Relaxed crystal structures

PtBrCl (Cm), relaxed in r2SCAN+rVV10:
{"group": "Cm", "cell": {"a": 11.465, "b": 3.512, "c": 3.729, "beta": 100.69}, "sites": [["Pt", "2a", 0, 0, 0], ["Cl", "2a", 0.6319, 0, 0.1846], ["Br", "2a", 0.3578, 0, 0.7997]]}

PtIBr (Cm), relaxed in r2SCAN+rVV10:
{"group": "Cm", "cell": {"a": 11.919, "b": 3.729, "c": 4.106, "beta": 98.36}, "sites": [["Pt", "2a", 0, 0, 0], ["I", "2a", 0.6382, 0, 0.2176], ["Br", "2a", 0.3697, 0, 0.7974]]}

PtBrCl (Cm), relaxed in r2SCAN+D4:
{"group": "Cm", "cell": {"a": 11.665, "b": 3.512, "c": 3.798, "beta": 101.56}, "sites": [["Pt", "2a", 0, 0, 0], ["Cl", "2a", 0.631, 0, 0.1771], ["Br", "2a", 0.3587, 0, 0.808]]}

PtBrCl (Cm), relaxed in r2SCAN+D4:
{"group": "Cm", "cell": {"a": 7.217, "b": 3.499, "c": 6.635, "beta": 111.65}, "sites": [["Pt", "2a", 0, 0, 0], ["Cl", "2a", 0.5794, 0, 0.2509], ["Br", "2a", 0.4138, 0, 0.7289]]}

PdPt2Cl6 (C2/m), relaxed in r2SCAN+rVV10:
{"group": "C2/m", "cell": {"a": 11.285, "b": 10.222, "c": 3.594, "beta": 101.06}, "sites": [["Pd", "2a", 0, 0, 0], ["Pt", "4g", 0, 0.3328, 0], ["Cl", "4i", 0.3639, 0, 0.8141], ["Cl", "8j", 0.1372, 0.1663, 0.1891]]}

Pt3BrCl5 (P21), relaxed in r2SCAN+rVV10:
{"group": "P2_1", "cell": {"a": 7.334, "b": 3.951, "c": 20.164, "beta": 134.07}, "sites": [["Pt", "2a", -0.003, 0.0062, 0.0774], ["Pt", "2a", -0.005, 0, 0.2466], ["Pt", "2a", -0.0027, -0.0227, 0.417], ["Cl", "2a", 0.256, 0.2572, 0.0654], ["Cl", "2a", 0.2459, 0.2146, 0.2259], ["Cl", "2a", 0.7426, 0.7989, 0.0978], ["Cl", "2a", 0.248, 0.1984, 0.3957], ["Cl", "2a", 0.7413, 0.7859, 0.2657], ["Br", "2a", 0.2759, 0.2147, 0.5706]]}

Pt2BrCl3 (P21), relaxed in r2SCAN+rVV10:
{"group": "P2_1", "cell": {"a": 7.329, "b": 4.039, "c": 13.319, "beta": 133.75}, "sites": [["Pt", "2a", -0.0036, -0.0058, 0.117], ["Pt", "2a", -0.0038, 1, 0.3741], ["Cl", "2a", 0.251, 0.2339, 0.0946], ["Cl", "2a", 0.2373, 0.2242, 0.3364], ["Cl", "2a", 0.7466, 0.7876, 0.1504], ["Br", "2a", 0.2717, 0.244, 0.6032]]}

Pt3BrCl5 (P1), relaxed in r2SCAN+rVV10:
{"group": "P1", "cell": {"a": 7.234, "b": 4.023, "c": 9.878, "alpha": 90.95, "beta": 133.41, "gamma": 90.68}, "sites": [["Pt", "1a", 0, 0.5, 0], ["Pt", "1a", -0.0002, -0.0195, 0.3303], ["Pt", "1a", -0.0006, -0.0086, 0.6772], ["Br", "1a", 0.2714, 0.2453, 0.302], ["Cl", "1a", 0.7469, 0.7323, 0.0387], ["Cl", "1a", 0.2468, 0.2094, 0.6287], ["Cl", "1a", 0.7551, 0.7485, 0.3807], ["Cl", "1a", 0.2521, 0.2619, 0.9624], ["Cl", "1a", 0.7472, 0.7503, 0.7133]]}

Pt2BrCl3 (P1), relaxed in r2SCAN+D4:
{"group": "P1", "cell": {"a": 7.347, "b": 4.08, "c": 13.38, "alpha": 89.4, "beta": 133.54, "gamma": 92.6}, "sites": [["Pt", "1a", 0, 0.5, 0], ["Pt", "1a", 0.009, -0.0051, 0.2537], ["Pt", "1a", 0, -0.002, 0.5064], ["Pt", "1a", -0.0078, 0.0041, 0.7593], ["Br", "1a", 0.2739, 0.2669, 0.2287], ["Br", "1a", 0.7374, 0.7438, 0.0261], ["Cl", "1a", 0.259, 0.2054, 0.478], ["Cl", "1a", 0.7636, 0.7608, 0.2896], ["Cl", "1a", 0.2349, 0.2388, 0.7223], ["Cl", "1a", 0.7443, 0.7885, 0.5372], ["Cl", "1a", 0.2441, 0.2561, 0.9728], ["Cl", "1a", 0.7454, 0.7329, 0.784]]}

Pt2BrCl3 (P21), relaxed in r2SCAN+D4:
{"group": "P2_1", "cell": {"a": 7.343, "b": 4.16, "c": 13.299, "beta": 133.7}, "sites": [["Pt", "2a", -0.0043, -0.0058, 0.1163], ["Pt", "2a", -0.0043, 0.0005, 0.3741], ["Cl", "2a", 0.2474, 0.2332, 0.0935], ["Cl", "2a", 0.2315, 0.2248, 0.3342], ["Cl", "2a", 0.7502, 0.7879, 0.1515], ["Br", "2a", 0.2684, 0.2444, 0.6021]]}

PtBrCl (P21), relaxed in r2SCAN+D4:
{"group": "P2_1", "cell": {"a": 5.679, "b": 4.111, "c": 6.602, "beta": 108.08}, "sites": [["Pt", "2a", -0.0002, 0, 0.7562], ["Cl", "2a", 0.2437, 0.2547, 0.063], ["Br", "2a", 0.7389, 0.7478, 0.4306]]}

Pt3BrCl5 (P21), relaxed in r2SCAN+rVV10:
{"group": "P2_1", "cell": {"a": 7.103, "b": 4.017, "c": 19.447, "beta": 132.72}, "sites": [["Pt", "2a", -0.0039, 0, 0.0816], ["Pt", "2a", -0.0081, 0.5039, 0.2457], ["Pt", "2a", -0.0045, -0.0002, 0.4119], ["Cl", "2a", 0.2521, 0.2492, 0.0631], ["Cl", "2a", 0.2449, 0.2507, 0.2262], ["Cl", "2a", 0.741, 0.7505, 0.1004], ["Cl", "2a", 0.2454, 0.2595, 0.3915], ["Cl", "2a", 0.7389, 0.7589, 0.2648], ["Br", "2a", 0.2723, 0.2411, 0.5676]]}

Pt3BrCl5 (C2/m), relaxed in r2SCAN+rVV10:
{"group": "C2/m", "cell": {"a": 10.046, "b": 12.571, "c": 8.275, "beta": 124.32}, "sites": [["Pt", "4i", 0.0945, 0, 0.3333], ["Pt", "8j", 0.1952, 0.1354, 0.068], ["Br", "4i", 0.3941, 0, 0.1357], ["Cl", "4g", 0, 0.2604, 0], ["Cl", "8j", 0.0948, 0.1295, 0.7385], ["Cl", "8j", 0.2208, 0.369, 0.6076]]}
